Relaxed structures from a DFT study of an As vacancy near the interface of Al2O3 on cation-terminated In0.5Ga0.5As(001)

They can include metastable forms and reference structures, such as a clean host or a free molecule. Learned potentials proposed many of the starting structures, and made any amorphous part.

A periodic cell (Al58As47Ga28H2In28O98, charge -4, net moment 1 μB), relaxed in r2SCAN:
261
Lattice="11.849 0 0 0 11.7451 0 0.4268 0.5867 31.418" pbc="T T T"
In 0.456 0.151 0.136
Ga 8.657 2.832 0.116
In 6.48 5.676 0.067
O 7.932 10.834 0.211
Ga 2.785 3.286 0.285
In 6.267 0.699 0.353
In 11.317 6.68 0.366
Ga 2.976 9.229 0.942
Ga 8.961 9.428 0.912
As 4.578 4.53 1.634
As 10.16 4.676 1.591
As 1.596 7.463 1.807
As 7.56 7.537 1.761
As 1.743 1.676 1.876
As 4.567 10.75 1.852
As 10.493 10.937 1.995
In 6.439 2.469 2.802
In 11.886 3.28 3.033
Ga 3.201 6.009 3.145
Ga 8.923 6.054 3.218
In 5.995 9.064 3.23
Ga 8.806 0.615 3.295
In 0.088 9.14 3.281
Ga 3.122 0.284 3.36
As 7.524 4.483 4.538
As 1.732 4.615 4.602
As 4.545 1.791 4.666
As 10.393 1.877 4.736
As 4.397 7.582 4.686
As 10.321 7.579 4.664
As 7.673 10.521 4.672
As 1.739 10.522 4.769
In 6.04 6.045 6.028
In 6.04 0.223 6.119
In 0.099 0.299 6.118
Ga 3.108 3.196 6.093
Ga 8.977 3.282 6.129
In 0.142 6.121 6.056
Ga 8.984 9.047 6.132
Ga 3.073 9.041 6.186
As 1.733 1.739 7.604
As 7.636 1.733 7.598
As 4.429 4.671 7.602
As 10.377 4.705 7.607
As 1.683 7.582 7.625
As 7.605 7.554 7.576
As 4.445 10.525 7.638
As 10.343 10.549 7.593
Ga 9.006 6.152 9.049
Ga 3.074 0.263 9.062
Ga 8.987 0.27 9.051
In 6.038 3.2 9.051
In 11.953 3.194 9.052
Ga 3.064 6.122 9.052
In 6.029 9.03 9.065
In 11.924 9.076 9.055
As 4.433 1.742 10.545
As 10.351 1.726 10.545
As 1.68 4.694 10.542
As 7.644 4.69 10.528
As 7.626 10.526 10.534
As 1.676 10.55 10.525
As 4.421 7.564 10.55
As 10.352 7.598 10.567
Ga 3.012 9.038 11.942
In 6.067 0.295 11.995
In 11.938 0.256 12.023
Ga 3.052 3.227 11.967
Ga 9.007 3.235 11.984
In 6.06 6.14 12.028
Ga 8.968 9.055 12.004
In 11.953 6.143 12.059
As 4.4 10.507 13.339
As 1.654 1.819 13.444
As 7.64 1.82 13.474
As 10.369 4.647 13.538
As 4.437 4.657 13.464
As 7.642 7.598 13.548
As 1.673 7.651 13.544
As 10.324 10.503 13.477
Ga 3.072 0.283 14.715
Ga 8.999 0.303 14.871
Ga 3.066 6.114 14.909
In 5.999 9.159 14.885
In 5.968 3.187 14.996
Ga 9.02 6.099 15.032
In 11.791 8.994 15.048
In 11.968 3.232 15.082
As 1.611 10.703 16.189
As 4.479 1.477 16.324
As 7.456 10.805 16.301
As 4.495 7.578 16.369
As 10.389 1.604 16.477
As 7.647 4.56 16.507
As 1.796 4.718 16.487
As 10.344 7.471 16.675
Ga 2.874 9.046 17.411
Ga 8.736 9.158 17.477
Ga 3.077 2.926 17.615
In 6.417 6.463 17.781
In 0.446 0.498 17.998
Ga 8.922 2.875 17.985
O 1.525 7.97 18.159
In 6.096 0.455 18.284
In 0.401 6.159 18.27
O 7.366 8.19 18.385
O 1.635 2.137 18.6
O 7.92 1.557 18.924
O 4.35 3.338 18.947
H 9.716 3.781 18.971
O 2.784 10.025 19.091
O 8.736 10.187 19.134
O 3.431 6.044 19.517
O 4.315 0.708 19.616
Al 1.346 8.945 19.595
O 5.693 10.213 19.722
O 0.781 4.642 19.801
Al 4.622 4.846 19.785
O 6.119 5.831 19.793
Al 7.209 9.313 19.76
O 11.501 9.343 19.837
O 11.68 11.77 19.932
Al 1.185 2.972 20.087
Al 10.202 10.652 20.114
Al 4.028 10.787 20.137
O 11.844 7.002 20.524
Al 4.401 2.255 20.576
Al 8.064 1.5 20.732
O 11.498 2.512 20.838
O 6.312 2.216 20.88
Al 3.147 6.834 20.995
O 2.305 8.338 20.96
O 9.618 0.509 21.104
O 2.637 2.942 21.107
O 7.238 8.217 21.196
Al 0.51 5.543 21.266
O 4.797 4.037 21.377
Al 6.238 6.724 21.36
Al 11.029 8.365 21.358
O 9.616 9.571 21.427
O 8.61 3.12 21.495
Al 11.463 0.838 21.601
O 3.199 10.648 21.806
Al 6.743 3.703 21.899
O 7.393 11.939 21.894
Al 10.335 3.306 21.96
O 2.18 5.687 22.004
O 4.596 6.955 21.988
O 4.351 1.217 22.175
O 10.994 4.936 22.237
O 1.273 0.95 22.377
Al 3.104 4.098 22.449
O 6.969 5.451 22.361
O 9.92 7.412 22.486
Al 8.519 8.571 22.504
O 0.366 9.074 22.53
Al 2.18 9.273 22.478
Al 6.035 1.094 22.594
Al 9.026 11.495 22.794
Al 2.904 12.148 22.809
O 10.909 11.45 23.004
O 11.034 2.377 23.292
O 6.57 2.702 23.339
Al 10.304 6.042 23.501
O 1.623 3.772 23.606
O 2.906 8.126 23.638
O 4.189 4.771 23.701
O 8.573 9.977 23.674
Al 1.051 2.083 23.789
Al 3.814 6.576 23.814
O 7.635 7.695 23.836
Al 11.83 10.24 23.832
O 8.894 1.163 23.936
Al 7.306 5.996 24.053
O 1.805 10.344 24.089
O 6.234 0.459 24.338
O 2.822 1.327 24.34
O 8.98 5.183 24.252
O 11.759 6.372 24.47
Al 7.388 1.779 24.578
Al 1.193 5.119 24.747
O 5.295 6.834 24.73
Al 10.328 1.714 24.946
Al 2.409 8.986 25.113
Al 8.186 8.951 25.11
O 12.114 1.435 25.22
O 2.63 5.973 25.233
O 11.019 9.562 25.231
Al 5.056 4.686 25.259
O 6.816 4.811 25.259
O 6.366 9.553 25.365
O 9.478 7.582 25.595
O 10.277 3.393 25.85
Al 8.561 4.172 25.762
Al 11.4 7.776 25.753
Al 6.118 11.241 25.83
Al 3.738 1.477 25.869
O 4.654 3.05 25.945
Al 5.407 8.178 25.898
O 7.889 2.536 26.015
O 1.245 8.326 26.23
O 3.734 8.749 26.224
O 9.766 0.525 26.295
O 1.064 4.304 26.319
O 4.595 11.793 26.462
O 8.586 9.742 26.688
Al 10.286 10.531 26.696
Al 0.794 1.021 26.815
O 4.51 5.394 26.888
Al 2.627 5.109 27.046
O 12.14 11.146 27.023
O 2.438 1.478 27.095
O 11.136 6.573 27.11
Al 9.368 6.702 27.124
O 6.563 7.514 27.096
Al 11.477 3.654 27.153
O 6.985 12.065 27.169
O 8.678 5.113 27.283
Al 8.467 1.336 27.425
Al 2.616 8.089 27.623
Al 4.858 3.668 27.738
O 11.604 2.023 27.847
O 1.906 6.456 27.996
Al 7.616 8.935 28.068
O 3.12 3.798 28.194
Al 5.578 6.383 28.156
O 10.818 9.452 28.174
O 4.942 2.062 28.402
O 4.163 7.575 28.429
O 6.006 9.776 28.409
Al 5.481 12.056 28.374
O 8.528 2.741 28.523
O 6.184 4.678 28.487
Al 12.1 6.208 28.532
O 8.84 7.564 28.5
Al 0.424 10.33 28.558
Al 3.14 1.898 28.747
O 11.805 4.472 28.739
O 2.006 9.496 28.7
Al 7.917 4.319 28.768
O 9.326 12.155 28.866
O 3.755 11.853 29.102
Al 10.827 1.24 29.28
Al 5.183 8.617 29.444
Al 9.974 8.561 29.499
O 8.433 9.644 29.525
O 6.197 7.194 29.749
O 11.416 7.245 29.718
O 11.913 11.618 29.705
Al 3.018 10.491 29.825
O 6.573 12.094 29.816
O 1.816 2.062 29.893
Al 8.141 11.308 29.894
Al 0.725 3.463 30.072
O 8.218 4.892 30.427
O 11.145 2.439 30.558
O 4.171 9.387 30.607
H 4.189 3.172 30.693
O 1.608 4.585 31.076
O 10.429 8.94 31.199
O 2.174 10.82 31.318

A periodic cell (Al58As47Ga28H2In28O98, charge -3), relaxed in r2SCAN:
261
Lattice="11.849 0 0 0 11.7451 0 0.4268 0.5867 31.418" pbc="T T T"
Ga 9.12 3.121 0.036
In 6.581 5.712 0.063
O 7.907 10.658 0.17
In 0.428 11.71 0.246
Ga 2.724 3.307 0.303
In 11.373 6.682 0.335
In 6.057 0.133 0.406
Ga 2.961 9.125 0.913
Ga 9.065 9.412 0.944
Ga 7.429 2.061 1.389
As 4.455 4.722 1.575
As 10.292 4.715 1.659
As 7.584 7.548 1.786
As 1.704 1.684 1.865
As 1.562 7.448 1.851
As 4.458 10.585 2.028
As 10.472 11.001 2.074
In 11.827 3.136 3.214
In 6.028 3.224 3.212
Ga 3.116 6.056 3.22
Ga 8.919 6.088 3.241
In 0.065 9.197 3.239
Ga 3.049 0.334 3.397
In 6.075 9.023 3.409
As 7.798 10.63 4.548
As 10.087 1.7 4.567
As 1.688 4.601 4.65
As 4.338 7.603 4.748
As 10.325 7.615 4.675
As 4.478 1.782 4.787
As 7.573 4.694 4.779
As 1.672 10.573 4.808
In 11.797 0.4 6.044
In 6.133 0.177 6.079
Ga 9.051 3.225 6.14
In 0.114 6.148 6.088
Ga 8.899 9.107 6.093
Ga 3.035 3.2 6.181
In 5.987 6.178 6.195
Ga 3.031 9.11 6.22
As 1.638 1.731 7.626
As 7.625 1.747 7.626
As 10.354 4.727 7.645
As 4.44 10.585 7.642
As 10.317 10.564 7.592
As 4.396 4.679 7.66
As 1.667 7.61 7.654
As 7.606 7.644 7.665
Ga 3.035 0.287 9.062
Ga 8.977 0.275 9.06
In 6.022 3.2 9.072
In 11.927 3.225 9.086
Ga 3.041 6.148 9.088
Ga 8.985 6.177 9.081
In 6.001 9.106 9.108
In 11.894 9.107 9.056
As 1.657 10.56 10.548
As 10.339 1.738 10.58
As 4.399 1.761 10.564
As 1.663 4.714 10.578
As 7.621 4.701 10.56
As 4.416 7.594 10.582
As 10.341 7.623 10.593
As 7.62 10.561 10.584
In 6.045 0.328 12.006
In 11.933 0.272 12.05
Ga 3.036 3.247 11.986
Ga 8.99 3.243 12.001
Ga 3 9.059 11.959
Ga 8.96 9.07 12.024
In 6.048 6.158 12.056
In 11.936 6.168 12.073
As 4.395 10.526 13.357
As 1.658 1.833 13.484
As 7.63 1.829 13.499
As 4.415 4.676 13.495
As 10.313 10.512 13.51
As 10.359 4.662 13.555
As 7.655 7.6 13.583
As 1.668 7.661 13.563
Ga 3.074 0.288 14.739
Ga 8.992 0.317 14.889
Ga 3.055 6.139 14.931
In 5.987 9.154 14.879
In 5.971 3.212 14.999
In 11.938 3.234 15.092
Ga 9.017 6.084 15.061
In 11.805 9.009 15.056
As 1.61 10.719 16.209
As 4.498 1.49 16.332
As 7.462 10.777 16.306
As 4.503 7.583 16.383
As 10.372 1.608 16.503
As 7.643 4.557 16.535
As 1.773 4.727 16.495
As 10.383 7.455 16.689
Ga 2.906 9.075 17.4
Ga 8.764 9.131 17.492
Ga 3.078 2.931 17.625
In 6.418 6.464 17.792
In 0.43 0.507 18.009
Ga 8.884 2.852 18
O 1.545 8.015 18.157
In 6.097 0.417 18.262
In 0.493 6.205 18.302
O 7.393 8.177 18.397
O 1.636 2.138 18.592
O 7.868 1.515 18.922
O 4.352 3.346 18.945
H 9.647 3.727 19.033
O 2.833 10.043 19.09
O 8.767 10.185 19.12
O 3.391 6.032 19.514
O 4.357 0.716 19.6
Al 1.383 9.005 19.586
O 5.744 10.255 19.683
O 0.744 4.637 19.771
Al 4.604 4.852 19.789
O 6.095 5.843 19.794
Al 7.243 9.314 19.761
O 11.532 9.352 19.835
O 11.692 11.777 19.95
Al 1.177 2.971 20.075
Al 10.221 10.656 20.12
Al 4.067 10.802 20.143
O 11.817 6.971 20.471
Al 4.406 2.261 20.574
Al 8.045 1.489 20.738
O 11.495 2.516 20.83
O 6.307 2.224 20.89
O 2.298 8.332 20.946
Al 3.126 6.822 21
O 9.609 0.503 21.102
O 2.629 2.942 21.089
O 7.229 8.221 21.194
Al 0.482 5.525 21.256
Al 11.043 8.353 21.337
O 4.78 4.036 21.377
Al 6.23 6.724 21.363
O 9.623 9.547 21.399
O 8.601 3.107 21.504
Al 11.463 0.852 21.624
O 3.226 10.631 21.797
Al 6.744 3.7 21.915
O 7.38 11.932 21.898
Al 10.327 3.296 21.961
O 2.15 5.669 21.99
O 4.582 6.936 21.98
O 4.34 1.207 22.166
O 10.983 4.924 22.242
O 1.285 0.938 22.382
Al 3.098 4.09 22.44
O 6.954 5.449 22.363
O 9.937 7.402 22.467
Al 8.534 8.558 22.489
O 0.377 9.055 22.52
Al 2.194 9.258 22.47
Al 6.022 1.088 22.603
Al 9.024 11.493 22.792
Al 2.908 12.118 22.819
O 10.909 11.433 22.995
O 11.042 2.332 23.266
O 6.558 2.691 23.351
Al 10.295 6.045 23.511
O 1.634 3.753 23.603
O 2.921 8.11 23.627
O 4.192 4.751 23.704
O 8.59 9.969 23.653
Al 1.069 2.065 23.797
Al 3.839 6.564 23.828
O 7.657 7.689 23.821
Al 11.842 10.228 23.816
O 8.888 1.154 23.935
Al 7.264 6.006 24.065
O 1.828 10.338 24.063
O 8.963 5.182 24.241
O 6.218 12.19 24.348
O 2.832 1.293 24.354
O 11.78 6.362 24.447
Al 7.38 1.761 24.586
Al 1.21 5.112 24.735
O 5.342 6.84 24.7
Al 10.334 1.694 24.936
Al 8.213 8.941 25.088
Al 2.435 8.981 25.099
O 12.12 1.43 25.227
Al 5.065 4.597 25.25
O 6.813 4.775 25.246
O 2.651 5.964 25.231
O 11.049 9.558 25.226
O 6.393 9.539 25.358
O 9.516 7.563 25.551
Al 8.566 4.152 25.729
Al 11.433 7.77 25.726
O 10.287 3.38 25.808
Al 6.128 11.216 25.839
Al 3.73 1.438 25.89
Al 5.438 8.165 25.899
O 7.896 2.52 26.017
O 4.668 2.99 25.96
O 1.273 8.319 26.21
O 3.761 8.739 26.208
O 9.778 0.505 26.288
O 1.081 4.289 26.303
O 4.606 11.766 26.498
O 8.619 9.712 26.668
Al 10.314 10.513 26.698
Al 0.782 1.027 26.835
O 4.541 5.345 26.87
Al 2.646 5.093 27.038
O 12.147 11.149 27.043
O 2.432 1.467 27.115
Al 11.475 3.658 27.124
O 11.17 6.566 27.076
Al 9.403 6.672 27.076
O 6.609 7.452 27.056
O 8.714 5.084 27.249
O 6.991 12.057 27.167
Al 8.483 1.313 27.409
Al 2.638 8.079 27.605
Al 4.875 3.641 27.753
O 11.584 2.038 27.855
O 1.933 6.448 27.977
Al 7.645 8.87 28.027
Al 5.619 6.337 28.129
O 3.132 3.79 28.201
O 10.843 9.449 28.186
O 6.026 9.686 28.341
Al 5.453 12.05 28.344
O 4.938 2.049 28.442
O 4.195 7.534 28.398
O 8.616 2.717 28.503
O 6.237 4.636 28.482
Al 12.127 6.21 28.5
O 8.88 7.511 28.464
Al 0.424 10.36 28.594
Al 7.982 4.288 28.741
O 11.818 4.484 28.7
O 2.012 9.489 28.687
Al 3.111 1.905 28.778
O 9.315 12.128 28.866
O 3.742 11.851 29.114
Al 10.765 1.303 29.29
Al 5.22 8.565 29.417
Al 9.994 8.521 29.479
O 8.449 9.573 29.476
O 6.233 7.14 29.728
O 11.441 7.221 29.7
O 11.873 11.681 29.721
Al 3.056 10.45 29.8
Al 8.151 11.223 29.849
O 6.535 11.934 29.784
O 1.753 2.076 29.903
Al 0.718 3.5 30.053
O 8.375 4.885 30.386
O 10.971 2.653 30.514
O 4.221 9.354 30.587
H 4.157 3.23 30.712
O 1.572 4.632 31.057
O 10.448 8.895 31.182
O 2.196 10.737 31.283

A periodic cell (Al58As47Ga28H2In28O98, charge -3), relaxed in r2SCAN:
261
Lattice="11.849 0 0 0 11.7451 0 0.4268 0.5867 31.418" pbc="T T T"
In 0.459 0.145 0.136
Ga 8.656 2.833 0.115
In 6.479 5.675 0.066
O 7.939 10.828 0.214
Ga 2.783 3.282 0.286
In 6.273 0.682 0.364
In 11.317 6.674 0.367
Ga 2.978 9.221 0.942
Ga 8.965 9.422 0.918
As 4.58 4.524 1.639
As 10.163 4.67 1.599
As 1.599 7.455 1.813
As 7.564 7.53 1.769
As 1.746 1.669 1.881
As 4.569 10.741 1.86
As 10.498 10.929 2.004
In 6.439 2.468 2.798
In 0.043 3.275 3.036
Ga 3.204 6.003 3.151
Ga 8.926 6.047 3.225
In 5.999 9.056 3.237
Ga 8.815 0.604 3.306
In 0.095 9.131 3.287
Ga 3.126 0.279 3.366
As 7.528 4.474 4.55
As 1.736 4.607 4.616
As 4.553 1.785 4.678
As 10.399 1.873 4.747
As 4.401 7.577 4.696
As 10.328 7.571 4.678
As 7.676 10.513 4.689
As 1.746 10.515 4.779
In 6.045 6.039 6.032
In 6.046 0.219 6.131
In 0.105 0.292 6.121
Ga 3.115 3.189 6.101
Ga 8.982 3.276 6.138
In 0.149 6.114 6.069
Ga 8.991 9.04 6.143
Ga 3.08 9.035 6.195
As 1.739 1.728 7.619
As 7.646 1.726 7.62
As 4.436 4.668 7.616
As 10.38 4.697 7.627
As 7.612 7.542 7.591
As 1.695 7.575 7.643
As 10.352 10.545 7.608
As 4.449 10.521 7.657
Ga 3.079 0.258 9.077
Ga 8.999 0.262 9.068
In 6.04 3.194 9.057
In 11.962 3.187 9.059
Ga 3.076 6.116 9.069
Ga 9.01 6.144 9.064
In 6.04 9.026 9.07
In 11.932 9.07 9.062
As 1.68 10.541 10.548
As 4.437 1.741 10.563
As 10.368 1.721 10.573
As 1.688 4.685 10.557
As 7.643 4.68 10.553
As 4.438 7.562 10.574
As 10.36 7.592 10.579
As 7.637 10.515 10.552
In 6.076 0.291 11.995
Ga 3.057 3.224 11.98
Ga 9.012 3.225 11.997
Ga 3.025 9.036 11.955
Ga 8.98 9.044 12.014
In 11.953 0.25 12.052
In 6.068 6.132 12.055
In 11.961 6.137 12.061
As 4.412 10.508 13.353
As 1.675 1.817 13.48
As 7.648 1.805 13.488
As 4.429 4.656 13.493
As 10.327 10.489 13.502
As 10.375 4.648 13.551
As 1.683 7.642 13.553
As 7.669 7.585 13.577
Ga 3.09 12.019 14.738
Ga 9.005 0.295 14.884
Ga 3.068 6.124 14.93
In 6.001 9.136 14.881
In 5.987 3.19 14.996
In 11.95 3.219 15.09
Ga 9.031 6.073 15.059
In 11.82 8.992 15.055
As 1.618 10.711 16.206
As 4.502 1.483 16.337
As 7.466 10.772 16.303
As 4.509 7.573 16.387
As 10.379 1.593 16.496
As 7.652 4.549 16.53
As 1.776 4.722 16.493
As 10.388 7.449 16.689
Ga 2.911 9.07 17.407
Ga 8.765 9.128 17.496
Ga 3.077 2.928 17.629
In 6.427 6.456 17.797
In 0.436 0.501 18.012
Ga 8.89 2.841 17.994
O 1.541 8.02 18.16
In 6.096 0.413 18.27
In 0.498 6.205 18.306
O 7.394 8.176 18.401
O 1.633 2.138 18.595
O 7.867 1.513 18.918
O 4.345 3.357 18.946
H 9.661 3.715 19.019
O 2.83 10.047 19.09
O 8.761 10.19 19.118
O 3.38 6.044 19.515
O 4.351 0.724 19.599
Al 1.373 9.013 19.588
O 5.74 10.264 19.679
O 0.739 4.639 19.771
Al 4.591 4.863 19.793
O 6.085 5.851 19.797
Al 7.24 9.318 19.764
O 11.521 9.356 19.833
O 11.685 11.781 19.948
Al 1.171 2.972 20.08
Al 10.211 10.661 20.124
Al 4.059 10.812 20.147
O 11.803 6.974 20.468
Al 4.404 2.271 20.576
Al 8.04 1.499 20.738
O 11.485 2.521 20.831
O 6.303 2.237 20.881
O 2.283 8.345 20.95
Al 3.115 6.836 21.002
O 9.601 0.509 21.1
O 2.623 2.951 21.094
O 7.218 8.229 21.198
Al 0.474 5.531 21.255
Al 11.028 8.355 21.337
O 4.773 4.046 21.378
Al 6.218 6.734 21.37
O 9.609 9.548 21.398
O 8.596 3.117 21.496
Al 11.452 0.857 21.625
O 3.21 10.644 21.798
Al 6.737 3.711 21.911
O 7.373 11.943 21.894
Al 10.319 3.304 21.962
O 2.139 5.681 21.986
O 4.57 6.952 21.98
O 4.341 1.214 22.161
O 10.974 4.933 22.241
O 1.273 0.95 22.377
Al 3.084 4.103 22.448
O 6.949 5.459 22.364
O 9.924 7.406 22.473
Al 8.522 8.567 22.5
O 0.358 9.061 22.519
Al 2.173 9.273 22.476
Al 6.019 1.097 22.609
Al 9.011 11.506 22.801
Al 2.899 12.139 22.812
O 10.896 11.438 22.992
O 11.03 2.348 23.271
O 6.554 2.704 23.346
Al 10.286 6.047 23.513
O 1.614 3.77 23.606
O 2.899 8.124 23.63
O 4.176 4.772 23.703
O 8.575 9.978 23.661
Al 1.056 2.077 23.795
Al 3.812 6.578 23.834
O 7.643 7.698 23.829
Al 11.818 10.229 23.822
O 8.882 1.171 23.935
Al 7.27 6.009 24.066
O 1.8 10.342 24.07
O 6.224 0.46 24.344
O 2.82 1.319 24.341
O 8.957 5.186 24.251
O 11.751 6.37 24.468
Al 7.375 1.783 24.589
Al 1.186 5.121 24.749
O 5.315 6.848 24.709
Al 10.321 1.713 24.95
Al 2.405 8.986 25.108
Al 8.189 8.954 25.106
O 12.108 1.435 25.219
O 2.623 5.981 25.23
O 11.015 9.559 25.227
Al 5.048 4.645 25.256
O 6.801 4.8 25.257
O 6.371 9.554 25.36
O 9.478 7.578 25.589
O 10.276 3.396 25.837
Al 8.554 4.173 25.759
Al 11.398 7.775 25.754
Al 6.114 11.236 25.837
Al 3.731 1.458 25.877
O 4.652 3.025 25.946
Al 5.411 8.181 25.895
O 7.887 2.537 26.021
O 1.243 8.329 26.226
O 3.734 8.744 26.212
O 9.76 0.523 26.291
O 1.063 4.303 26.317
O 4.586 11.775 26.463
O 8.587 9.741 26.686
Al 10.285 10.53 26.699
Al 0.785 1.02 26.818
O 4.506 5.381 26.872
O 12.132 11.144 27.022
O 2.43 1.469 27.099
Al 2.624 5.105 27.05
O 11.135 6.571 27.109
Al 9.367 6.699 27.122
O 6.565 7.51 27.089
Al 11.471 3.655 27.152
O 6.979 12.066 27.171
O 8.676 5.11 27.28
Al 8.463 1.334 27.43
Al 2.615 8.086 27.618
Al 4.855 3.659 27.742
O 11.594 2.023 27.846
O 1.904 6.455 27.993
Al 5.579 6.377 28.148
Al 7.617 8.931 28.068
O 3.118 3.793 28.195
O 10.817 9.447 28.174
O 4.938 2.053 28.405
O 4.165 7.57 28.417
O 6.005 9.772 28.406
Al 5.48 12.048 28.385
O 8.531 2.739 28.526
O 6.182 4.673 28.481
Al 12.099 6.207 28.532
O 8.839 7.562 28.497
Al 0.422 10.327 28.558
O 11.805 4.47 28.738
O 2.004 9.493 28.696
Al 3.136 1.89 28.752
Al 7.916 4.316 28.767
O 9.325 12.149 28.864
O 3.753 11.847 29.108
Al 10.822 1.24 29.282
Al 5.182 8.61 29.44
Al 9.973 8.556 29.501
O 8.432 9.638 29.526
O 6.195 7.187 29.744
O 11.413 7.24 29.72
O 11.912 11.618 29.705
Al 3.016 10.483 29.826
O 6.575 12.088 29.824
O 1.812 2.06 29.898
Al 8.143 11.302 29.897
Al 0.72 3.462 30.075
O 8.216 4.889 30.427
O 11.137 2.439 30.56
O 4.17 9.377 30.606
H 4.19 3.173 30.694
O 1.605 4.581 31.081
O 10.429 8.935 31.202
O 2.173 10.811 31.321
